Relaxed surfaces of TiNb2C2 (R-3m)

Miller indices refer to the conventional cell with roughly a = 3.1 Å, c = 22.0 Å. A slab's termination, or an adsorbate's site, needn't be the most stable one. Unless it was free, the lattice is the bulk crystal's, which may come from another functional.

A (01-15) slab with Ti beyond the crystal's formula (C18Nb18Ti10), relaxed in r2SCAN:
46
Lattice="3.1244 0 0 0 17.3505 0 0 0 24.5485" pbc="T T F"
C 1.562 13.337 7.501
Nb 0 14.761 7.531
C 1.562 10.232 7.69
Ti 0 11.804 7.75
C 0 1.593 7.788
Ti 1.562 2.994 7.923
Nb 0 8.859 7.934
Nb 1.562 0.109 8.026
Nb 0 4.729 9.813
C 0 11.914 9.844
Nb 1.562 13.411 9.751
C 1.562 3.233 9.964
C 0 8.827 9.999
Ti 1.562 10.38 9.962
C 1.562 0.112 10.13
Ti 0 1.677 10.101
Nb 1.562 7.315 10.147
Nb 0 15.971 10.267
Nb 0 11.968 12.005
Nb 1.562 3.276 12.131
C 1.562 10.475 12.133
Ti 0 8.926 12.199
Ti 1.562 0.221 12.349
C 0 1.772 12.275
C 1.562 7.374 12.274
Nb 0 5.871 12.417
C 0 16.022 12.415
Nb 1.562 14.529 12.544
Nb 1.562 10.526 14.282
Nb 0 1.831 14.401
Ti 1.562 7.47 14.447
C 0 9.035 14.419
C 1.562 0.32 14.55
C 0 5.914 14.584
Ti 0 16.117 14.587
Nb 1.562 4.417 14.736
C 1.562 14.583 14.705
Nb 0 13.086 14.798
Nb 0 9.037 16.522
Nb 1.562 0.288 16.614
Ti 0 6.152 16.625
C 1.562 7.554 16.761
Ti 1.562 14.693 16.799
C 0 16.265 16.859
Nb 1.562 11.736 17.017
C 0 13.16 17.047

A (01-15) slab with Ti beyond the crystal's formula (C18Nb18Ti10), relaxed in r2SCAN:
46
Lattice="3.1244 0 0 0 17.3505 0 0 0 26.3375" pbc="T T F"
C 1.562 15.716 7.624
Ti 0 17.134 7.684
Nb 0 14.257 7.914
C 1.562 8.902 9.483
Nb 0 10.337 9.509
Nb 1.562 1.598 9.561
C 1.562 5.8 9.632
C 0 0.116 9.693
Ti 0 7.341 9.72
Nb 0 4.376 9.873
Ti 1.562 15.91 9.884
C 0 14.369 9.959
Nb 1.562 12.853 10.088
Nb 1.562 8.953 11.728
C 0 7.456 11.827
Nb 0 0.193 11.87
Ti 1.562 5.916 11.941
C 0 4.345 11.968
C 1.562 16.056 12.049
Nb 1.562 2.831 12.122
Ti 0 14.503 12.138
C 1.562 12.959 12.24
Nb 0 11.462 12.35
Nb 0 7.531 13.987
C 1.562 6.034 14.097
Ti 0 4.49 14.2
Nb 1.562 16.162 14.215
C 1.562 2.937 14.289
Ti 1.562 13.077 14.397
C 0 14.647 14.37
Nb 0 1.449 14.468
C 0 11.537 14.511
Nb 1.562 10.04 14.61
Nb 1.562 6.14 16.249
C 0 4.624 16.378
Ti 1.562 3.083 16.453
Nb 0 14.617 16.465
C 0 1.526 16.645
Ti 0 11.652 16.617
C 1.562 13.193 16.705
Nb 1.562 0.045 16.777
Nb 0 8.656 16.828
C 1.562 10.091 16.854
Nb 0 4.736 18.424
Ti 0 1.859 18.654
C 1.562 3.277 18.714

A (01-15) slab with Nb2Ti beyond the crystal's formula (C18Nb20Ti10), relaxed in r2SCAN:
48
Lattice="3.1244 0 0 0 17.3505 0 0 0 24.5485" pbc="T T F"
C 0 4.579 7.508
Nb 1.562 5.996 7.486
C 0 1.486 7.718
C 1.562 10.169 7.684
Nb 0 14.787 7.721
Ti 1.562 3.017 7.77
Ti 0 11.589 7.79
Nb 0 8.684 7.944
Nb 1.562 0.068 7.978
Nb 1.562 13.372 9.625
Nb 0 4.676 9.743
C 0 11.819 9.839
C 1.562 3.18 9.866
Ti 0 1.65 10.017
C 0 8.735 10.049
Ti 1.562 10.299 9.995
C 1.562 0.095 10.079
Nb 1.562 7.24 10.208
Nb 0 15.947 10.27
Nb 1.562 3.28 12.029
Nb 0 11.975 11.969
C 1.562 10.47 12.132
C 0 1.788 12.182
Ti 0 8.904 12.248
Ti 1.562 0.243 12.301
C 1.562 7.359 12.366
C 0 16.027 12.416
Nb 0 5.867 12.519
Nb 1.562 14.522 12.58
Nb 0 1.907 14.341
Nb 1.562 10.55 14.278
C 1.562 0.412 14.499
Ti 1.562 7.496 14.531
C 0 9.052 14.469
Ti 0 16.199 14.553
C 0 5.967 14.682
C 1.562 14.678 14.709
Nb 1.562 4.471 14.806
Nb 0 13.125 14.923
Nb 1.562 0.463 16.605
Nb 0 9.079 16.57
Ti 0 6.129 16.778
C 1.562 7.661 16.831
Nb 1.562 11.71 16.827
Ti 1.562 14.908 16.758
C 0 16.328 16.865
C 1.562 4.568 17.041
Nb 0 3.15 17.062
